Relaxed structures from a DFT study of interstitial O in a stack of amorphous HfO2 and amorphous SiO2 between TiN(001) electrodes with 1.7 more O per nm²

They can include metastable forms and reference structures, such as a clean host or a free molecule. Learned potentials proposed many of the starting structures, and made any amorphous part.

A periodic cell (Hf35N65O123Si24Ti65), relaxed in r2SCAN:
312
Lattice="10.79 0 0 0 10.79 0 -0.2897 2.055 31.5144" pbc="T T T"
N 6.304 0.205 0.018
N 3.853 1.853 0.027
N 9.613 5.186 0.049
N 7.103 6.79 0.036
N 4.602 8.457 0.016
N 8.78 9.32 0.003
Ti 4.227 10.535 0.041
Ti 5.879 2.243 0.129
N 7.965 2.653 0.071
Ti 3.4 3.924 0.105
Ti 0.916 5.597 0.101
Ti 5.03 6.398 0.104
Ti 2.562 8.043 0.096
Ti 10.456 1.002 2.038
N 1.723 1.419 2.027
N 10.037 3.081 2.047
N 0.062 9.728 2.028
Ti 6.326 0.167 2.112
N 8.385 0.592 2.062
Ti 3.769 1.814 2.096
N 5.889 2.244 2.092
Ti 8.022 2.658 2.086
Ti 1.28 3.443 2.091
N 3.387 3.905 2.085
Ti 5.506 4.332 2.123
N 7.539 4.731 2.073
Ti 9.573 5.154 2.087
N 0.887 5.568 2.071
Ti 2.966 5.98 2.081
N 5.052 6.401 2.086
Ti 7.153 6.825 2.091
N 9.194 7.236 2.06
Ti 0.427 7.668 2.099
N 2.544 8.063 2.068
Ti 4.659 8.485 2.113
N 6.719 8.89 2.056
Ti 8.786 9.315 2.078
Ti 2.118 10.171 2.078
N 4.224 10.547 2.066
N 10.439 1.002 4.181
Ti 1.719 1.404 4.231
N 3.791 1.822 4.203
Ti 5.88 2.237 4.195
N 7.952 2.658 4.208
Ti 10.017 3.071 4.236
N 1.298 3.484 4.184
Ti 3.37 3.906 4.185
N 5.46 4.318 4.206
Ti 7.539 4.728 4.238
N 9.602 5.15 4.197
Ti 0.894 5.572 4.163
N 2.962 5.977 4.207
Ti 5.033 6.391 4.186
N 7.122 6.806 4.213
Ti 9.192 7.223 4.241
N 0.471 7.643 4.187
Ti 2.546 8.043 4.191
N 4.637 8.468 4.202
Ti 6.721 8.89 4.191
N 8.78 9.301 4.188
Ti 0.051 9.716 4.188
N 2.132 10.13 4.194
Ti 4.215 10.546 4.169
N 6.294 10.953 4.206
Ti 8.368 0.591 4.254
N 8.352 0.581 6.335
Ti 10.43 0.983 6.312
N 1.706 1.399 6.298
Ti 3.785 1.816 6.332
N 5.864 2.234 6.306
Ti 7.932 2.668 6.341
N 10.002 3.066 6.349
Ti 1.267 3.483 6.283
N 3.362 3.892 6.289
Ti 5.453 4.323 6.288
N 7.524 4.73 6.345
Ti 9.596 5.152 6.292
N 0.878 5.562 6.324
N 5.039 6.39 6.303
Ti 0.457 7.636 6.28
N 2.553 8.044 6.286
Ti 4.655 8.469 6.29
Ti 8.766 9.284 6.293
N 0.053 9.704 6.336
Ti 2.136 10.105 6.3
N 4.21 10.529 6.333
Ti 6.285 10.929 6.294
Ti 2.97 5.966 6.352
Ti 7.103 6.802 6.353
N 9.184 7.216 6.355
N 6.711 8.878 6.362
Ti 1.672 1.374 8.344
Ti 3.294 3.918 8.322
N 5.418 4.312 8.334
N 4.678 8.469 8.349
Ti 8.322 0.567 8.398
N 3.763 1.829 8.433
Ti 5.841 2.256 8.375
Ti 10.037 3.134 8.424
N 1.266 3.477 8.373
Ti 7.516 4.685 8.441
N 9.597 5.135 8.385
Ti 5.051 6.376 8.388
N 0.465 7.631 8.395
Ti 2.55 8.016 8.353
N 8.784 9.291 8.375
Ti 0 9.644 8.444
N 2.13 10.06 8.412
N 6.272 10.942 8.411
N 10.419 1 8.478
Ti 0.825 5.573 8.469
N 2.954 5.947 8.499
N 7.109 6.8 8.535
Ti 9.231 7.195 8.469
Ti 4.282 10.458 8.481
N 7.917 2.66 8.561
Ti 6.737 8.941 8.576
O 1.746 1.168 10.324
O 2.832 7.976 10.309
O 5.731 2.371 10.423
O 0.096 9.847 10.429
O 8.359 11.458 10.42
O 7.459 4.679 10.471
O 5.058 6.317 10.494
O 9.102 7.024 10.518
O 4.005 10.63 10.465
Hf 3.743 1.917 10.61
O 10.069 3.033 10.572
O 0.894 5.67 10.561
O 7.037 8.828 10.589
O 2.859 3.823 10.691
Hf 3.08 6.019 10.716
Hf 7.046 6.706 10.768
Hf 2.115 9.775 10.897
Hf 10.49 1.012 10.966
Hf 7.628 2.684 10.97
Hf 0.874 3.892 11.727
Hf 7.837 10.152 12.05
Hf 10.342 7.07 12.066
O 1.273 8.006 12.157
O 0.763 1.976 12.425
O 6.772 1.21 12.529
O 9.277 0.919 12.61
O 3.607 1.608 12.562
O 2.694 5.679 12.699
O 1.86 10.42 12.7
O 10.381 5.088 12.799
O 9.265 8.786 12.763
O 7.951 3.465 12.871
O 7.093 6.633 12.87
O 6.065 9.572 12.998
O 5.133 4.392 13.324
Hf 5.01 11.285 13.486
Hf 2.239 7.452 13.814
O 4.185 7.727 13.835
O 1.537 3.61 13.874
Hf 1.917 1.195 13.968
Hf 6.894 4.814 13.961
Hf 8.159 1.782 14.141
O 10.655 7.163 14.224
Hf 6.083 7.937 14.223
Hf 3.403 4.315 14.292
O 8.223 10.429 14.429
O 3.528 10.492 14.588
O 3.786 2.301 14.816
Hf -0.03 4.736 14.785
Hf 9.869 9.077 14.776
O 0.243 10.871 14.844
O 9.848 2.906 14.931
O 1.99 5.821 15.129
O 6.101 11.718 15.087
O 6.097 6.204 15.308
O 6.837 3.276 15.366
O 8.104 8.158 15.547
O 1.895 8.579 15.498
O 8.654 5.18 15.629
O 5.609 9.14 15.867
O 1.517 2.06 16.211
O 4.149 4.353 16.173
O 8.371 1.494 16.267
Hf 3.649 9.448 16.32
Hf 7.266 10.358 16.309
Hf 5.027 2.285 16.404
Hf 10.458 1.224 16.455
O 3.654 7.26 16.692
O 0.154 5.407 16.788
O 10.459 7.952 16.764
Hf 8.75 6.765 16.946
Hf 1.589 6.971 16.871
O 9.387 10.17 16.869
Hf 8.175 3.443 17.04
Hf 5.106 5.881 17.023
O 3.657 11.345 17.034
O 6.261 11.688 17.577
O 10.064 2.906 17.671
O 6.279 4.124 17.677
O 6.869 6.891 17.805
Hf 2.307 1.705 18.06
O 0.678 11.166 18.082
O 1.672 8.677 18.215
O 7.17 9.475 18.224
O 4.189 2.734 18.32
O 8.824 5.056 18.367
Hf 10.448 9.316 18.39
Hf 0.179 4.434 18.627
O 1.704 5.96 18.722
O 4.275 9.2 18.657
O 4.593 6.416 18.91
O 7.652 2.369 19.043
O 1.619 3.257 19.123
O 9.285 7.586 19.053
Hf 5.891 8.101 19.143
Hf 7.183 11.178 19.334
Hf 5.853 3.276 19.424
Hf 2.638 9.305 19.85
O 9.148 10.513 19.887
O 2.839 11.443 19.922
O 5.506 1.355 20.198
Hf 3.037 5.873 20.208
Hf 8.547 6.062 20.182
O 0.561 9.431 20.405
O 7.148 4.465 20.645
O 10.29 4.919 20.609
O 6.476 9.537 20.642
O 4.697 4.659 20.733
O 6.445 6.844 20.72
O 3.142 7.712 20.836
Si 4.068 11.823 20.899
Si 10.1 10.15 21.174
Si 6.018 5.403 21.377
O 4.269 10.364 21.627
O 1.844 5.241 21.679
O 3.867 2.253 21.937
Si 0.404 4.647 22.017
O -0.169 11.427 21.977
O 8.51 6.293 22.117
Si 5.817 9.934 22.056
O 9.342 9.15 22.212
O 0.489 3.065 22.305
O 6.636 11.253 22.533
Si 0.537 1.641 23.017
O 5.873 5.317 22.966
O 5.728 8.834 23.223
O 10.468 5.252 23.336
O 2.071 11.963 23.302
Si 3.453 1.971 23.508
O 0.703 8.585 23.527
O 6.664 2.888 23.594
Si 9.027 5.961 23.593
Si 9.875 8.745 23.707
Si 6.306 12.128 23.876
O 3.25 9.28 23.984
O 4.7 11.93 24.134
Si 6.504 4.408 24.167
O 9.224 7.4 24.304
O 3.264 3.26 24.447
O 7.974 5.042 24.438
Si 4.669 8.63 24.433
O -0.181 12.325 24.459
O 4.366 7.069 24.734
Si 1.81 8.965 24.651
O 9.593 9.931 24.756
O 7.138 11.475 25.049
O 5.463 4.341 25.416
O 1.295 10.275 25.427
Si -0.162 10.995 25.412
O 1.98 7.711 25.667
Si 3.902 3.98 25.77
O 5.173 9.235 25.847
O 2.995 5.288 26.024
Si 3.309 6.841 25.971
Si 7.183 11.561 26.669
O 7.901 2.184 26.945
O 10.258 11.367 26.904
O 7.877 10.178 27.14
O 3.757 3.173 27.151
O 5.646 11.741 27.173
O 3.993 7.406 27.334
Si 4.911 8.748 27.398
O 8.174 4.77 27.564
O 8.628 7.456 27.585
O 1.698 12.444 27.608
O 10.179 3.01 27.854
Si 8.573 3.242 27.973
Si 0.119 12.36 28.011
O 6.292 8.465 28.143
Si 7.885 8.847 28.089
O 4.136 9.914 28.234
Si 2.817 2.562 28.341
Si 8.481 6.083 28.5
Si 4.983 11.281 28.577
O 3.916 12.4 29.176
O 8.041 2.863 29.447
O 2.046 3.5 29.38
O 9.738 5.592 29.42
O 7.272 6.445 29.52
O 8.641 9.23 29.455
O -0.111 11.747 29.462
O 6.201 11.016 29.558
Ti 1.527 3.499 31.241
Ti 9.808 5.185 31.238
Ti 8.067 2.683 31.261
Ti 7.207 6.764 31.332
Ti 8.881 9.271 31.265
Ti -0.207 11.761 31.305
N 2.684 8.043 31.446
Ti 6.431 10.973 31.414
N 10.191 3.104 31.475
N 1.049 5.555 31.468
N 5.162 6.378 31.496
N 0.193 9.688 31.492
N 1.878 12.186 31.505

A periodic cell (Hf35N65O122Si24Ti65), relaxed in r2SCAN:
311
Lattice="10.79 0 0 0 10.79 0 -0.2897 2.055 31.5144" pbc="T T T"
N 6.407 0.307 0.043
N 3.953 1.956 0.045
N 5.556 4.429 0.016
N 0.585 7.734 -0.001
N 4.705 8.561 0.05
N 8.881 9.423 0.025
N 2.269 10.235 0.021
N 8.079 2.756 0.094
Ti 3.506 4.026 0.138
N 9.718 5.288 0.068
Ti 1.022 5.705 0.13
Ti 5.136 6.502 0.136
N 7.207 6.892 0.061
Ti 2.669 8.154 0.13
Ti 4.329 10.645 0.067
Ti 5.984 2.345 0.161
Ti 6.441 0.275 2.141
N 8.496 0.698 2.091
Ti 10.562 1.112 2.063
N 1.832 1.528 2.069
Ti 3.886 1.926 2.121
N 6 2.351 2.125
Ti 8.128 2.76 2.109
N 10.147 3.187 2.084
Ti 1.39 3.55 2.126
N 3.496 4.012 2.117
N 7.651 4.836 2.1
Ti 9.686 5.258 2.116
N 0.996 5.675 2.1
Ti 3.075 6.084 2.117
N 5.163 6.508 2.115
Ti 7.266 6.93 2.114
N 9.303 7.341 2.086
Ti 0.534 7.775 2.125
N 2.654 8.172 2.098
Ti 4.769 8.598 2.142
N 6.83 8.996 2.082
Ti 8.895 9.42 2.104
N 0.17 9.836 2.058
Ti 2.221 10.284 2.112
N 4.334 10.658 2.102
Ti 5.618 4.435 2.158
N 10.559 1.113 4.226
Ti 5.996 2.345 4.215
N 8.071 2.763 4.246
N 1.415 3.596 4.231
Ti 3.487 4.011 4.219
N 5.577 4.427 4.239
N 9.719 5.258 4.226
Ti 1.008 5.682 4.2
N 3.08 6.091 4.243
Ti 5.152 6.503 4.212
N 7.24 6.915 4.241
N 0.588 7.757 4.213
Ti 2.662 8.163 4.214
N 4.754 8.579 4.226
Ti 6.838 8.996 4.219
N 8.899 9.409 4.218
Ti 0.173 9.83 4.224
N 2.25 10.249 4.216
Ti 4.332 10.668 4.218
N 6.418 11.062 4.233
Ti 8.488 0.701 4.29
Ti 1.839 1.529 4.268
N 3.907 1.941 4.259
Ti 10.135 3.177 4.281
Ti 7.66 4.835 4.271
Ti 9.306 7.329 4.265
N 5.988 2.344 6.344
Ti 1.4 3.608 6.345
N 3.485 4.022 6.334
Ti 5.565 4.436 6.319
Ti 9.723 5.258 6.324
N 1.002 5.681 6.346
N 5.162 6.5 6.324
Ti 0.591 7.756 6.31
N 2.676 8.17 6.321
Ti 4.771 8.559 6.304
Ti 8.908 9.392 6.327
Ti 2.243 10.247 6.314
N 4.338 10.657 6.337
Ti 6.436 11.039 6.322
N 8.489 0.682 6.368
Ti 10.558 1.087 6.373
N 1.832 1.53 6.367
Ti 3.913 1.966 6.429
Ti 8.047 2.765 6.401
N 10.129 3.175 6.383
N 7.645 4.836 6.36
Ti 3.095 6.086 6.388
Ti 7.224 6.91 6.387
N 9.311 7.323 6.385
N 6.838 8.984 6.384
N 0.184 9.82 6.366
Ti 4.379 10.578 8.308
Ti 8.456 0.604 8.432
Ti 1.811 1.517 8.426
Ti 5.962 2.343 8.428
Ti 10.151 3.227 8.422
Ti 3.468 4.043 8.399
N 5.545 4.425 8.379
Ti 7.63 4.813 8.424
N 9.725 5.241 8.416
Ti 0.943 5.722 8.44
Ti 5.173 6.52 8.401
N 0.601 7.749 8.421
Ti 2.671 8.229 8.396
N 4.777 8.597 8.394
N 8.93 9.382 8.418
N 2.295 10.256 8.424
N 6.394 11.037 8.444
N 1.38 3.638 8.477
N 3.082 6.113 8.519
Ti 9.355 7.319 8.488
Ti 6.84 9.025 8.549
Ti 0.219 9.743 8.47
N 10.575 1.072 8.573
N 3.894 1.922 8.616
N 8.051 2.745 8.579
N 7.242 6.901 8.562
O 2.803 8.192 10.414
O 8.515 11.45 10.443
O 5.901 2.405 10.53
O 7.604 4.771 10.481
O 5.17 6.488 10.524
O 0.499 9.828 10.503
O 1.726 1.889 10.561
O 3.209 4.049 10.599
O 1.04 5.796 10.571
O 9.232 7.068 10.604
O 7.116 8.878 10.577
Hf 3.914 2.116 10.682
O 10.106 2.986 10.666
Hf 3.215 6.22 10.687
Hf 7.859 2.802 10.774
Hf 7.16 6.767 10.78
Hf 10.671 0.892 10.95
Hf 1.065 3.886 11.276
Hf 2.207 9.565 11.743
O 3.865 11.095 11.732
Hf 7.923 10.083 12.032
Hf 10.384 6.913 12.182
O 10.561 4.91 12.647
O 2.789 5.744 12.646
O 1.229 7.996 12.645
O 1.205 11.173 12.571
O 9.447 11.596 12.596
O 6.737 11.616 12.694
O 7.959 3.336 12.835
O 9.359 8.716 12.786
O 7.038 6.38 12.881
O 6.305 9.147 13.043
O 1.753 3.185 13.132
O 5.043 3.986 13.067
O 3.723 8.696 13.06
Hf 4.886 10.551 13.432
Hf 6.726 4.511 13.885
Hf 8.328 1.65 13.968
Hf 3.351 4.218 14.047
Hf 2.672 7.264 14.03
Hf 1.641 1.315 14.306
O 9.941 6.74 14.345
Hf 6.18 7.621 14.303
O 4.54 6.361 14.488
O 8.276 10.361 14.472
O 3.548 2.194 14.563
O 10.296 2.531 14.603
Hf 10.543 4.599 14.648
O 3.013 10.534 14.594
Hf 9.82 8.918 14.765
O 1.678 5.51 14.996
O 0.13 10.689 15.118
O 5.683 11.419 15.082
O 6.486 3.085 15.335
O 1.385 8.387 15.268
O 8.606 4.548 15.468
O 6.653 5.939 15.532
O 7.822 8.206 15.508
O 5.186 8.999 15.626
O 8.331 1.514 15.997
O 4.019 4.204 16.007
Hf 7.044 10.347 16.172
O 1.389 2.059 16.324
Hf 4.767 2.148 16.261
O 3.23 7.253 16.345
Hf 3.303 9.45 16.323
Hf 10.298 1.144 16.59
Hf 8.454 6.41 16.565
O 10.572 5.378 16.682
Hf 4.902 5.844 16.707
Hf 1.168 6.908 16.714
O 10.036 7.907 16.767
O 3.5 11.332 17.027
Hf 7.784 3.17 17.107
O 8.973 10.349 17.261
O 6.327 1.205 17.419
O 9.782 2.855 17.619
O 6.037 4.166 17.674
O 6.705 6.912 17.8
O 1.371 8.606 18.069
O 6.636 9.574 18.07
Hf 2.155 1.712 18.186
O 8.562 5.077 18.238
O 0.566 11.107 18.172
O 3.968 2.718 18.274
O 3.947 9.131 18.436
Hf -0.129 4.413 18.544
O 1.395 5.909 18.55
Hf 10.127 9.214 18.457
O 4.28 6.379 18.56
Hf 5.592 8.044 19.014
O 7.497 2.393 19.119
O 1.336 3.258 19.116
O 9.083 7.685 19.294
Hf 7.079 11.143 19.257
Hf 5.614 3.252 19.375
Hf 2.354 9.274 19.69
Hf 2.789 5.84 19.981
O 8.95 10.518 19.982
O 2.715 11.378 19.956
Hf 8.238 6.096 20.079
O 5.356 12.047 20.072
O 0.37 9.383 20.395
O 9.985 4.868 20.503
O 6.867 4.449 20.612
O 4.417 4.667 20.591
O 6.09 6.82 20.627
O 2.974 7.683 20.602
O 6.345 9.489 20.553
Si 3.986 11.731 20.902
Si 9.964 10.154 21.215
Si 5.723 5.381 21.306
O 1.579 5.277 21.458
O 4.205 10.31 21.651
O 3.849 2.212 21.9
Si 0.169 4.651 21.872
O 10.585 11.432 21.938
O 8.252 6.379 22.016
Si 5.764 9.88 22.01
O 0.337 3.094 22.27
O 9.25 9.201 22.305
O 6.567 11.214 22.499
O 5.602 5.26 22.893
Si 0.454 1.671 22.986
O 10.257 5.303 23.174
O 5.697 8.803 23.204
O 2 12.028 23.257
Si 3.407 1.984 23.484
O 6.551 2.881 23.503
Si 8.83 6.02 23.463
O 0.638 8.547 23.586
Si 9.812 8.744 23.768
Si 6.242 12.117 23.832
O 3.212 9.25 23.967
Si 6.356 4.401 24.067
O 4.638 11.923 24.12
O 7.799 5.084 24.306
O 9.089 7.4 24.265
O 3.217 3.276 24.427
Si 4.645 8.633 24.428
O 10.542 12.312 24.433
Si 1.781 8.962 24.666
O 4.357 7.077 24.766
O 9.577 9.906 24.854
O 7.114 11.55 25.027
O 5.409 4.336 25.38
O 1.297 10.31 25.398
Si -0.169 11.01 25.426
O 1.98 7.744 25.72
Si 3.857 3.994 25.758
O 5.15 9.271 25.832
O 2.973 5.313 26.048
Si 3.309 6.866 26.012
Si 7.199 11.636 26.651
O 7.928 2.254 26.944
O 10.301 11.41 26.923
O 3.763 3.191 27.142
O 7.901 10.258 27.133
O 5.671 11.798 27.181
O 4.018 7.446 27.359
Si 4.94 8.792 27.396
O 8.245 4.85 27.58
O 8.697 7.54 27.596
O 1.739 12.475 27.645
O 10.225 3.061 27.837
Si 8.622 3.31 27.968
Si 0.158 12.41 28.026
O 6.341 8.517 28.112
Si 7.931 8.927 28.087
O 4.194 9.96 28.259
Si 2.859 2.601 28.365
Si 8.56 6.166 28.513
Si 5.037 11.333 28.596
O 3.973 12.455 29.198
O 2.112 3.562 29.401
O 9.823 5.681 29.431
O 8.116 2.944 29.457
O 7.362 6.538 29.544
O 8.686 9.322 29.456
O -0.064 11.829 29.491
O 6.264 11.091 29.574
Ti 8.173 2.785 31.272
Ti 1.633 3.597 31.267
Ti 9.908 5.292 31.251
Ti 8.972 9.37 31.266
Ti -0.113 11.859 31.335
Ti 7.313 6.864 31.355
Ti 6.527 11.078 31.432
N 10.29 3.207 31.5
N 1.153 5.66 31.499
N 2.79 8.148 31.482
